Relaxed structures from a DFT study of an O vacancy in amorphous In2O3

They can include metastable forms and reference structures, such as a clean host or a free molecule. Learned potentials proposed many of the starting structures, and made any amorphous part.

A periodic cell (In72O107, charge +2), relaxed in HSE06:
179
Lattice="13.5484 0 0 0 13.5484 0 0 0 13.5484" pbc="T T T"
In 0.565 2.753 0.116
In 9.477 6.25 0.14
O 5.482 4.842 0.205
In 3.875 11.449 0.316
O 10.952 10.757 0.433
In 12.834 6.563 0.604
In 11.174 3.611 0.701
O 9.825 8.186 0.826
O 1.119 0.881 0.859
O 2.848 9.631 0.944
O 12.763 8.595 0.98
In 9.092 10.184 1.138
In 12.285 12.174 1.141
O 3.136 6.402 1.34
In 4.38 8.177 1.278
O 5.71 11.115 1.314
In 9.303 0.693 1.537
O 4.613 2.285 1.524
O 11.149 5.63 1.456
O 8.237 12.463 1.57
In 3.002 0.75 1.67
In 3.774 4.365 1.669
O 0.292 10.915 1.657
In 6.629 5.699 1.768
O 12.957 3.088 1.897
O 8.6 5.323 1.935
O 6.282 7.705 1.991
O 11.251 0.009 2.195
O 10.279 2.513 2.162
O 0.471 6.069 2.193
O 3.068 12.22 2.201
O 7.762 1.93 2.473
In 2.115 10.446 2.783
In 12.378 9.251 2.895
O 8.326 10.074 3.047
In 6.784 11.81 3.014
O 2.279 3.922 3.058
O 5.372 4.708 3.052
In 5.89 1.819 3.189
In 10.068 6.363 3.219
In 1.854 7.143 3.183
In 11.969 1.696 3.312
O 3.45 8.426 3.273
In 0.268 4.404 3.362
O 5.474 13.361 3.413
In 8.926 3.309 3.616
O 2.802 0.986 3.733
O 0.774 9.009 3.684
In 7.006 8.526 3.765
O 11.664 7.525 3.889
O 11.329 10.715 3.908
O 8.549 7.258 4.319
O 5.847 10.338 4.31
In 3.685 12.744 4.304
O 10.256 4.717 4.447
O 12.984 0.434 4.624
O 12.805 3.182 4.64
In 3.004 2.893 4.66
O 2.91 10.807 4.705
In 9.334 10.732 4.819
O 10.073 1.884 4.927
O 4.988 2.392 4.901
O 7.375 3.816 4.918
O 0.974 6.225 4.911
O 7.831 12.339 4.892
O 5.668 7.402 4.98
In 5.759 5.27 5.101
In 4.32 9.063 5.145
In 12.206 12.195 5.219
O 3.817 4.743 5.738
In 1.12 9.556 5.701
In 12.39 6.989 5.75
In 9.108 0.311 5.912
O 0.438 11.422 5.886
In 11.246 3.667 5.96
O 10.299 12.137 6.036
O 8.138 9.562 6.068
In 6.178 11.406 6.15
O 1.716 2.604 6.205
In 2.562 6.231 6.349
O 4.643 12.98 6.286
In 0.059 1.333 6.408
In 8.444 7.424 6.392
O 2.646 8.326 6.362
O 12.966 8.757 6.597
In 5.525 1.549 6.654
O 7.519 1.205 6.918
In 7.869 3.731 6.936
O 7.109 5.772 6.866
O 12.257 5.349 7.004
O 10.464 7.426 7.002
O 4.988 9.833 7.005
O 12.448 13.149 7.304
O 12.352 2.619 7.493
O 9.798 3.869 7.541
O 6.042 3.351 7.725
O 1.393 0.305 7.911
In 2.734 3.193 7.894
O 1.777 5.192 7.899
In 0.513 11.903 7.915
O 7.179 11.882 7.881
In 3.397 13.115 8.026
O 9.721 0.481 8.135
O 4.042 1.562 8.07
In 11.556 9.085 8.17
In 7.921 9.979 8.23
O 4.178 6.88 8.281
In 3.511 8.983 8.343
O 2.428 11.123 8.328
O 7.814 7.91 8.363
O 9.96 10.439 8.484
In 10.907 12.341 8.476
In 13.461 4.432 8.56
In 10.733 5.951 8.553
In 6.206 6.442 8.689
In 7.735 0.09 8.836
In 10.71 2.357 8.926
O 12.62 10.813 8.938
O 1.179 2.932 9.286
O 12.044 7.495 9.348
O 1.825 8.029 9.512
O 3.661 3.999 9.578
In 5.564 3.056 9.72
O 11.646 4.3 9.663
In 2.68 6.113 9.661
In 0.551 1.077 9.79
O 9.188 5.994 9.895
O 12.05 1.125 10.05
O 6.407 1.162 10.047
O 3.674 13.026 10.08
O 4.059 9.759 10.17
O 9.143 2.571 10.287
O 6.449 4.878 10.286
O 7.509 9.891 10.316
O 0.53 5.554 10.426
O 6.204 7.551 10.511
In 2.719 11.245 10.498
O 0.849 12.594 10.459
In 8.383 7.792 10.638
In 0.087 7.67 10.714
O 10.857 12.244 10.718
O 8.186 12.875 10.749
In 12.723 11.442 11.004
In 9.125 11.031 11.137
In 8.515 4.457 11.166
O 9.943 9.076 11.278
In 2.785 3.293 11.361
In 5.688 9.502 11.377
In 4.955 0.178 11.487
In 12.213 4.876 11.562
O 3.482 5.656 11.583
In 8.15 1.255 11.651
O 1.388 1.723 11.7
O 4.62 2.353 11.651
O 13.066 9.614 11.828
In 11.426 0.728 11.969
In 5.62 6.195 12.01
O 5.231 11.505 12.148
O 7.898 6.343 12.348
O 11.899 6.919 12.269
O 7.591 3.101 12.502
O 2.03 11.23 12.5
O 10.268 4.605 12.571
In 1.44 13.336 12.621
O 12.2 2.566 12.72
O 1.091 7.619 12.707
O 12.836 12.854 12.757
O 6.474 0.568 12.945
O 5.091 8.111 12.882
In 11.255 8.898 12.871
O 8.116 10.604 12.937
O 9.687 0.786 13.037
In 2.079 5.883 13.097
O 0.075 4.843 13.151
O 3.526 13.493 13.232
In 5.813 2.689 13.355
In 6.875 12.128 13.443
O 2.507 3.768 13.475
In 0.933 9.586 13.475

A periodic cell (In72O107, charge +2), relaxed in r2SCAN:
179
Lattice="13.5484 0 0 0 13.5484 0 0 0 13.5484" pbc="T T T"
In 0.527 2.483 0.145
O 5.268 4.647 0.119
In 9.63 6.234 0.186
In 4.075 11.209 0.194
In 12.86 6.475 0.583
In 11.356 3.566 0.7
O 11.155 10.707 0.807
O 1.179 0.594 0.886
O 12.906 8.603 0.945
O 9.819 8.225 1.029
O 3.255 6.31 1.21
In 12.335 12.448 1.195
O 5.864 11.21 1.325
In 6.756 5.502 1.392
In 4.297 8.144 1.393
O 2.222 9.102 1.432
In 9.185 10.348 1.378
O 4.458 2.243 1.527
In 3.142 0.472 1.644
In 9.352 0.79 1.622
O 11.202 5.584 1.555
O 6.273 7.521 1.73
O 8.365 12.503 1.706
In 3.783 4.343 1.776
O 13.132 3.037 2.017
O 0.717 5.95 1.96
O 3.163 11.9 2.045
O 8.637 5.27 2.137
O 10.334 2.594 2.221
O 7.775 2.026 2.456
O 11.206 13.517 2.544
O 13.337 11.392 2.689
In 12.241 9.33 2.797
In 1.747 10.649 2.849
O 5.548 4.579 2.952
In 1.722 7.401 2.978
O 2.325 3.775 3.117
O 8.079 10.142 3.145
In 6.78 11.993 3.051
O 5.402 0.023 3.214
In 5.901 2.093 3.21
In 10.134 6.415 3.247
In 11.973 1.817 3.424
In 0.358 4.473 3.387
O 3.647 8.042 3.435
In 7.112 8.314 3.425
In 8.908 3.484 3.565
O 2.615 0.518 3.707
O 11.811 7.493 3.792
O 0.625 9.031 3.773
O 10.963 10.554 3.867
O 8.785 7.563 4.319
O 5.446 10.859 4.349
In 3.886 12.479 4.277
In 2.759 2.385 4.544
O 10.133 4.859 4.623
In 12.196 12.142 4.573
O 12.794 3.333 4.691
O 0.889 6.221 4.748
O 2.723 10.714 4.739
O 12.897 0.509 4.789
O 4.779 2.378 4.898
O 7.26 3.707 4.91
O 10.084 2.028 4.971
O 5.959 7.488 4.965
In 9.236 10.759 4.965
O 7.863 12.443 4.965
In 5.742 5.273 5.058
In 4.374 9.076 5.111
In 12.445 6.948 5.673
In 1.085 9.6 5.77
In 9.197 0.394 5.903
O 3.881 4.823 5.896
O 0.068 11.378 5.913
In 11.222 3.727 6.003
O 10.5 12.239 6.02
O 1.645 2.639 6.209
In 2.443 6.22 6.173
O 7.941 9.7 6.185
In 6.208 11.463 6.218
In 8.281 7.523 6.342
O 2.668 8.297 6.343
O 4.684 13.059 6.301
In 0.033 1.301 6.546
In 5.511 1.609 6.632
O 13.048 8.6 6.712
O 7.547 1.32 6.899
In 7.856 3.7 6.917
O 7.141 5.781 6.855
O 12.234 5.399 7.036
O 10.327 7.467 7.016
O 5.057 9.804 6.979
O 12.341 2.673 7.56
O 9.757 3.947 7.613
O 5.998 3.42 7.733
O 1.498 0.226 7.788
In 2.817 3.338 7.778
O 1.751 5.252 7.868
In 0.495 11.865 7.88
O 7.118 11.972 7.983
In 3.445 13.134 8.015
O 9.759 0.519 8.102
O 4.057 1.652 8.141
In 11.483 9.02 8.1
O 12.609 13.439 8.065
O 2.407 11.007 8.215
In 3.558 8.982 8.266
In 7.823 10.044 8.307
In 10.896 12.289 8.319
O 4.317 6.952 8.414
In 10.584 5.928 8.498
O 7.772 7.922 8.457
O 9.896 10.435 8.466
In 13.449 4.397 8.572
In 6.274 6.411 8.737
In 7.779 0.203 8.825
O 12.581 10.695 8.859
In 10.674 2.382 8.989
O 1.217 2.803 9.257
O 11.876 7.458 9.418
O 1.869 8.07 9.496
O 3.588 4.088 9.641
O 11.561 4.358 9.624
In 2.769 6.144 9.638
In 0.318 0.921 9.668
In 5.457 2.987 9.696
O 6.368 1.129 10.043
O 3.619 12.921 10.049
O 9.206 6.043 10.139
O 4.164 9.768 10.085
O 9.001 2.562 10.245
O 6.462 4.843 10.249
O 11.988 1.498 10.36
O 0.474 5.525 10.406
O 7.555 9.937 10.386
In 2.663 11.107 10.4
O 0.849 12.407 10.412
In 0.094 7.653 10.481
In 8.495 7.947 10.604
O 10.932 12.271 10.688
O 8.248 12.928 10.716
O 6.378 7.576 10.927
In 12.709 11.252 10.923
In 2.496 2.974 11.114
In 9.171 11.119 11.16
In 8.491 4.389 11.27
O 10.054 9.186 11.327
In 4.98 0.045 11.414
In 5.691 9.55 11.429
O 4.431 2.216 11.535
In 12.004 5.067 11.474
O 3.638 6.115 11.57
In 8.097 1.257 11.694
O 1.166 1.452 11.66
O 13.091 9.414 11.751
In 5.683 5.897 11.949
In 11.334 0.49 12.013
O 5.495 11.586 12.064
O 7.39 3.069 12.47
O 11.467 6.872 12.535
O 2.111 10.961 12.511
O 10.214 4.422 12.602
O 0.879 7.248 12.603
In 1.469 13.118 12.577
O 12.885 12.548 12.749
O 7.701 5.954 12.916
O 6.42 0.57 12.962
In 2.214 5.763 13.014
In 11.246 8.962 13.028
O 8.371 10.707 13.05
O 9.535 0.55 13.086
O 13.089 4.493 13.15
O 2.287 3.687 13.167
O 4.489 9.173 13.172
O 3.556 13.296 13.152
In 5.584 2.538 13.287
In 1.085 9.232 13.258
O 12.106 1.767 13.43
In 7.046 12.201 13.482

A periodic cell (In72O107, charge +2), relaxed in HSE06:
179
Lattice="13.5484 0 0 0 13.5484 0 0 0 13.5484" pbc="T T T"
In 0.517 2.523 0.14
O 5.272 4.66 0.117
In 9.63 6.239 0.196
In 4.053 11.218 0.199
In 12.864 6.491 0.598
In 11.35 3.589 0.713
O 11.052 10.721 0.7
O 1.228 0.681 0.861
O 9.769 8.233 0.966
O 12.861 8.623 0.97
O 3.244 6.303 1.207
In 12.256 12.344 1.205
In 9.119 10.309 1.313
O 5.832 11.235 1.337
In 6.772 5.518 1.382
In 4.291 8.141 1.391
O 2.19 9.099 1.436
O 4.482 2.254 1.515
In 3.144 0.485 1.635
In 9.348 0.784 1.609
O 11.195 5.612 1.564
O 6.264 7.522 1.741
O 8.341 12.508 1.692
In 3.823 4.367 1.807
O 13.119 3.038 2.016
O 0.678 5.982 2.019
O 3.12 11.913 2.028
O 8.639 5.267 2.145
O 10.329 2.591 2.213
O 7.783 2.003 2.482
O 11.202 13.537 2.484
O 13.318 11.349 2.685
In 1.739 10.64 2.845
O 5.578 4.615 2.935
In 12.261 9.272 2.871
In 1.735 7.396 3.003
O 2.339 3.767 3.101
O 8.094 10.119 3.124
In 6.788 11.967 3.058
In 5.901 2.027 3.181
O 5.413 13.537 3.208
In 10.14 6.365 3.287
In 11.964 1.807 3.416
In 0.373 4.45 3.383
O 3.638 8.072 3.418
In 7.135 8.294 3.425
In 8.905 3.458 3.572
O 2.666 0.545 3.697
O 0.639 9.013 3.801
O 11.797 7.46 3.854
O 10.995 10.537 3.894
O 8.776 7.511 4.329
In 3.887 12.478 4.266
O 5.446 10.862 4.362
In 2.8 2.405 4.543
O 10.134 4.81 4.629
In 12.213 12.114 4.621
O 12.785 3.331 4.675
O 2.72 10.72 4.715
O 12.876 0.494 4.787
O 0.922 6.204 4.779
O 4.816 2.357 4.873
O 7.28 3.747 4.92
O 5.946 7.507 4.932
O 10.083 2.005 4.973
In 5.776 5.31 5.018
In 9.243 10.765 4.953
O 7.868 12.42 4.958
In 4.377 9.077 5.105
In 12.534 6.921 5.692
O 3.92 4.868 5.797
In 1.11 9.598 5.783
In 9.197 0.382 5.907
O 0.099 11.369 5.937
In 11.23 3.713 6.009
O 10.496 12.24 6.006
O 1.659 2.585 6.192
In 2.486 6.209 6.189
O 7.985 9.684 6.183
In 6.189 11.464 6.226
O 2.679 8.291 6.348
O 4.673 13.054 6.3
In 8.323 7.531 6.362
In 0.02 1.283 6.542
In 5.523 1.631 6.627
O 13.054 8.605 6.702
O 7.159 5.806 6.849
O 7.538 1.289 6.886
In 7.87 3.732 6.908
O 12.238 5.394 7.047
O 5.03 9.812 6.968
O 10.319 7.465 7.084
O 12.342 2.664 7.556
O 9.764 3.94 7.614
O 6.043 3.405 7.748
O 1.485 0.229 7.815
In 2.735 3.255 7.827
O 1.773 5.21 7.858
In 0.495 11.855 7.907
O 7.138 11.957 7.96
In 3.434 13.139 7.999
O 12.607 13.414 8.047
O 9.748 0.508 8.105
O 4.057 1.648 8.103
In 11.511 9.017 8.109
O 2.401 11.013 8.236
In 3.566 8.984 8.281
In 7.872 10.052 8.295
In 10.894 12.297 8.348
O 4.334 6.955 8.421
O 9.934 10.437 8.433
In 10.596 5.934 8.531
O 7.746 7.937 8.469
In 13.439 4.411 8.589
In 6.284 6.41 8.708
In 7.762 0.192 8.81
O 12.594 10.69 8.885
In 10.669 2.381 8.992
O 1.173 2.799 9.271
O 11.911 7.465 9.425
O 1.878 8.015 9.474
O 3.57 4.046 9.638
O 11.563 4.361 9.646
In 2.797 6.118 9.62
In 0.305 0.904 9.674
In 5.468 3.003 9.696
O 6.364 1.137 10.024
O 3.649 12.919 10.023
O 9.197 6.061 10.147
O 4.131 9.759 10.113
O 6.45 4.877 10.233
O 11.961 1.432 10.326
O 9.024 2.584 10.262
O 0.46 5.526 10.41
O 7.548 9.964 10.359
In 2.672 11.14 10.414
O 0.84 12.401 10.427
In 0.121 7.647 10.488
In 8.471 7.965 10.6
O 10.929 12.244 10.725
O 8.268 12.952 10.693
In 12.711 11.254 10.945
O 6.394 7.619 11.003
In 2.494 2.953 11.121
In 9.143 11.132 11.183
In 8.508 4.4 11.275
O 10.008 9.194 11.341
In 4.975 0.056 11.407
In 5.685 9.579 11.434
O 4.432 2.216 11.527
In 12.01 5.076 11.495
O 3.659 6.102 11.549
O 1.177 1.429 11.627
In 8.101 1.266 11.675
O 13.089 9.414 11.762
In 5.701 5.908 11.946
In 11.343 0.5 12.029
O 5.47 11.601 12.068
O 7.362 3.075 12.412
O 11.48 6.876 12.547
O 2.087 10.969 12.515
O 10.214 4.45 12.614
O 0.894 7.26 12.622
In 1.455 13.134 12.604
O 12.88 12.567 12.791
O 6.418 0.588 12.94
O 7.705 5.934 12.931
In 2.244 5.78 12.99
In 11.227 8.948 13.011
O 8.275 10.724 13.029
O 9.543 0.595 13.077
O 2.248 3.713 13.108
O 3.55 13.292 13.148
O 13.081 4.537 13.177
O 4.49 9.197 13.2
O 12.114 1.872 13.337
In 5.58 2.559 13.264
In 1.06 9.242 13.274
In 6.994 12.23 13.506

A periodic cell (In72O107, charge +2), relaxed in r2SCAN:
179
Lattice="13.5484 0 0 0 13.5484 0 0 0 13.5484" pbc="T T T"
O 5.318 4.736 0.115
In 9.667 6.383 0.06
In 0.562 2.754 0.198
O 10.875 10.878 0.411
In 3.831 11.368 0.357
In 12.89 6.704 0.643
O 0.726 11.458 0.748
In 11.192 3.681 0.779
O 1.081 0.91 1.002
O 9.855 8.265 1.018
O 12.838 8.798 1.012
O 2.753 9.599 1.096
In 12.348 12.14 1.19
O 3.087 6.398 1.265
In 4.368 8.165 1.325
In 9.072 10.272 1.295
In 6.834 5.524 1.394
O 5.662 11.071 1.351
O 11.202 5.699 1.468
In 9.319 0.672 1.599
O 4.514 2.305 1.558
O 8.235 12.431 1.597
In 3.799 4.422 1.667
In 3.004 0.752 1.782
O 6.296 7.485 1.861
O 12.96 3.13 1.983
O 8.707 5.14 2.102
O 10.33 2.488 2.184
O 0.496 6.078 2.205
O 3.089 12.226 2.255
O 11.23 13.485 2.325
O 7.811 1.945 2.469
In 1.658 10.771 2.693
O 5.563 4.585 2.922
O 2.292 3.871 3.007
In 12.287 9.225 3.007
O 13.143 11.27 3.043
In 6.705 11.916 3.031
O 8.012 10.105 3.111
In 5.935 2.037 3.196
In 10.143 6.353 3.223
In 1.88 7.199 3.159
O 5.465 0.007 3.319
In 11.961 1.697 3.353
In 0.306 4.439 3.433
O 3.676 8.142 3.375
In 8.953 3.42 3.551
In 7.066 8.307 3.563
O 0.794 8.958 3.635
O 2.754 0.92 3.887
O 11.778 7.427 3.914
O 10.833 10.457 3.891
O 8.687 7.311 4.319
In 3.79 12.618 4.28
O 5.386 10.893 4.386
O 10.415 4.707 4.461
In 3.056 2.887 4.636
O 12.913 3.12 4.742
O 2.65 10.801 4.677
In 12.107 12.029 4.708
O 12.787 0.414 4.793
O 7.423 3.809 4.923
O 0.973 6.145 4.913
O 7.85 12.418 4.949
O 10.087 1.94 4.962
O 5.04 2.491 4.968
In 5.815 5.274 4.985
O 5.856 7.47 5.033
In 9.144 10.695 4.984
In 4.362 9.138 5.099
O 3.857 4.829 5.643
In 1.093 9.64 5.644
In 12.504 6.838 5.749
In 9.151 0.349 5.929
In 11.232 3.606 6.012
O 0.033 11.371 6.033
O 7.85 9.539 6.063
O 10.44 12.172 6.107
In 0.165 1.537 6.221
O 1.798 2.767 6.24
In 6.146 11.558 6.209
In 2.589 6.267 6.333
O 2.683 8.368 6.321
O 4.611 13.078 6.329
In 8.343 7.401 6.364
O 13.044 8.623 6.609
In 5.491 1.563 6.715
O 7.088 5.715 6.875
O 7.544 1.302 6.965
In 7.825 3.667 6.962
O 10.392 7.291 6.985
O 5.135 9.819 7.032
O 12.27 5.261 7.08
O 12.353 2.501 7.535
O 9.773 3.861 7.622
O 1.087 0.246 7.766
O 5.962 3.374 7.807
In 2.804 3.327 7.937
O 1.772 5.245 7.932
O 7.272 11.962 7.885
In 3.234 13.181 7.948
In 11.457 8.959 8.002
In 0.463 11.756 7.982
O 9.758 0.422 8.135
O 3.931 1.591 8.091
O 2.45 11.097 8.143
In 7.583 9.911 8.195
O 4.197 6.859 8.277
In 3.565 8.966 8.251
O 9.725 10.143 8.272
O 7.767 7.828 8.381
In 10.541 12.041 8.373
In 13.473 4.397 8.638
In 10.65 5.854 8.575
In 6.2 6.346 8.744
O 12.312 10.865 8.739
In 7.737 0.167 8.903
In 10.69 2.321 8.986
O 1.231 2.865 9.388
O 11.942 7.472 9.359
O 1.824 8.125 9.48
O 3.633 4.07 9.699
O 11.635 4.25 9.72
In 2.688 6.18 9.691
In 0.519 0.947 9.808
In 5.522 3.049 9.82
O 4.217 9.785 10.01
O 3.54 13.054 10.002
O 6.331 1.14 10.071
O 12.018 1.064 10.06
O 9.215 5.985 10.106
O 0.716 12.34 10.124
O 9.1 2.503 10.349
O 7.466 9.921 10.296
In 2.745 11.171 10.33
O 6.454 4.858 10.361
O 0.486 5.594 10.448
In 8.454 7.896 10.485
O 6.335 7.518 10.609
In 0.057 7.739 10.597
O 10.658 12.155 10.572
O 8.043 12.854 10.833
In 12.542 11.456 10.933
In 2.588 3.043 11.265
In 8.444 4.414 11.321
In 9.011 11.036 11.257
O 9.913 9.107 11.351
In 5.69 9.501 11.418
In 4.851 0.072 11.485
O 4.481 2.233 11.616
In 12.156 4.912 11.621
O 3.5 5.961 11.583
In 8.081 1.207 11.748
O 1.295 1.415 11.73
O 13.007 9.608 11.709
In 11.407 0.841 12.015
In 5.563 6.235 12.073
O 5.214 11.502 12.141
O 2.225 11.087 12.283
O 11.594 6.933 12.476
O 7.468 3.033 12.56
O 10.227 4.546 12.609
O 12.723 12.871 12.626
O 0.932 7.577 12.655
O 12.217 2.629 12.767
O 7.727 6.047 12.876
O 5.028 8.189 12.909
In 1.352 13.109 12.897
O 6.367 0.529 12.985
In 2.033 5.846 13.02
In 11.255 9.025 12.958
O 8.032 10.514 13.033
O 9.667 0.765 13.084
O 0.01 4.899 13.202
In 5.637 2.589 13.337
O 2.439 3.728 13.307
In 1.035 9.59 13.291
O 3.466 13.421 13.301
In 6.818 12.099 13.479

A periodic cell (In72O107, charge +2), relaxed in HSE06:
179
Lattice="13.5484 0 0 0 13.5484 0 0 0 13.5484" pbc="T T T"
O 5.32 4.738 0.111
In 9.664 6.381 0.086
In 0.555 2.777 0.226
In 3.832 11.366 0.359
O 10.895 10.854 0.458
In 12.882 6.699 0.666
O 0.717 11.452 0.746
In 11.197 3.69 0.795
O 1.115 0.933 0.968
O 9.829 8.278 0.984
O 12.834 8.78 1.031
O 2.756 9.605 1.08
O 3.068 6.376 1.234
In 12.349 12.139 1.199
In 4.339 8.136 1.311
In 9.066 10.278 1.272
In 6.827 5.546 1.391
O 5.662 11.1 1.354
O 4.53 2.303 1.54
O 11.188 5.703 1.489
In 9.318 0.688 1.581
O 8.234 12.45 1.61
In 3.813 4.434 1.677
In 3.01 0.744 1.765
O 6.28 7.503 1.854
O 12.956 3.128 2.001
O 8.684 5.167 2.133
O 10.312 2.509 2.187
O 0.484 6.061 2.224
O 3.072 12.224 2.246
O 11.24 13.526 2.269
O 7.809 1.939 2.495
In 1.644 10.773 2.682
O 5.555 4.64 2.905
O 2.308 3.855 3.007
In 12.28 9.222 3.019
O 13.134 11.274 3.046
In 6.73 11.886 3.044
O 8.047 10.093 3.105
In 5.921 1.959 3.167
In 1.845 7.195 3.166
In 10.14 6.333 3.261
O 5.48 13.504 3.313
In 11.923 1.701 3.372
In 0.324 4.413 3.441
O 3.642 8.111 3.355
In 7.095 8.296 3.538
In 8.927 3.423 3.56
O 0.782 8.96 3.633
O 2.813 0.918 3.858
O 11.773 7.419 3.928
O 10.88 10.43 3.993
O 8.701 7.33 4.343
In 3.801 12.592 4.259
O 5.401 10.862 4.378
O 10.387 4.689 4.479
In 3.083 2.876 4.631
O 2.651 10.781 4.643
O 12.889 3.125 4.745
O 12.777 0.416 4.795
In 12.142 12.015 4.751
O 5.066 2.472 4.934
O 7.427 3.874 4.942
O 0.962 6.132 4.915
O 10.075 1.93 4.962
In 5.815 5.306 4.955
O 5.86 7.481 4.982
In 9.157 10.7 5.001
O 7.859 12.391 4.966
In 4.343 9.115 5.065
O 3.865 4.85 5.587
In 1.105 9.623 5.634
In 12.511 6.839 5.755
In 9.153 0.343 5.935
In 11.214 3.608 6.025
O 0.081 11.359 6.04
O 7.877 9.551 6.1
O 10.456 12.193 6.121
In 0.14 1.554 6.222
O 1.8 2.75 6.211
In 6.12 11.507 6.216
In 2.576 6.233 6.317
O 2.668 8.329 6.309
O 4.608 13.055 6.311
In 8.348 7.419 6.384
O 13.043 8.621 6.599
In 5.499 1.558 6.689
O 7.532 1.266 6.949
O 7.084 5.753 6.903
In 7.813 3.712 6.967
O 10.384 7.303 7.023
O 5.054 9.797 6.978
O 12.266 5.271 7.089
O 12.315 2.494 7.527
O 9.757 3.868 7.626
O 1.075 0.256 7.764
O 5.981 3.34 7.806
O 1.788 5.219 7.929
O 7.208 11.934 7.9
In 3.244 13.171 7.932
O 3.916 1.577 8.023
In 2.74 3.266 7.959
In 11.483 8.968 8.006
In 0.483 11.765 7.984
O 9.744 0.416 8.147
In 3.561 8.945 8.243
In 7.67 9.934 8.223
O 2.455 11.115 8.162
O 4.218 6.857 8.309
O 9.771 10.167 8.276
O 7.778 7.857 8.405
In 10.569 12.065 8.389
In 10.65 5.877 8.594
In 13.463 4.437 8.661
O 12.332 10.885 8.72
In 6.216 6.378 8.765
In 7.711 0.15 8.874
In 10.674 2.336 8.996
O 1.173 2.864 9.377
O 11.961 7.496 9.369
O 1.832 8.089 9.455
O 3.605 4.006 9.703
O 11.634 4.282 9.732
In 2.705 6.16 9.677
In 0.476 0.945 9.793
In 5.527 3.058 9.813
O 4.195 9.763 10.01
O 3.601 13.038 9.975
O 11.99 1.088 10.09
O 6.337 1.152 10.055
O 9.219 6.002 10.126
O 0.709 12.35 10.113
O 7.467 9.929 10.312
In 2.773 11.19 10.332
O 9.105 2.546 10.357
O 6.445 4.867 10.355
O 0.478 5.611 10.451
In 8.458 7.905 10.508
O 6.357 7.522 10.637
In 0.087 7.75 10.588
O 10.679 12.112 10.569
O 8.086 12.88 10.788
In 12.562 11.455 10.936
In 2.589 2.99 11.272
In 8.447 4.427 11.335
In 9.009 11.053 11.253
O 9.892 9.117 11.379
In 5.674 9.499 11.406
In 4.865 0.071 11.481
O 4.492 2.222 11.615
In 12.139 4.959 11.631
O 3.5 5.963 11.566
In 8.091 1.217 11.715
O 1.313 1.369 11.679
O 13.003 9.609 11.714
In 11.428 0.856 12.053
In 5.554 6.238 12.075
O 5.215 11.492 12.147
O 2.207 11.096 12.267
O 7.463 3.028 12.538
O 11.583 6.936 12.509
O 10.237 4.555 12.628
O 0.937 7.587 12.648
O 12.726 12.87 12.629
O 12.228 2.624 12.811
O 7.734 6.037 12.895
O 5.027 8.186 12.907
In 1.354 13.109 12.892
O 6.379 0.528 12.959
In 2.024 5.844 12.988
In 11.252 9.022 12.964
O 8.05 10.583 13.034
O 9.663 0.782 13.068
O 13.542 4.92 13.202
In 5.644 2.6 13.318
O 2.404 3.728 13.267
In 1.031 9.594 13.288
O 3.47 13.404 13.298
In 6.805 12.12 13.501
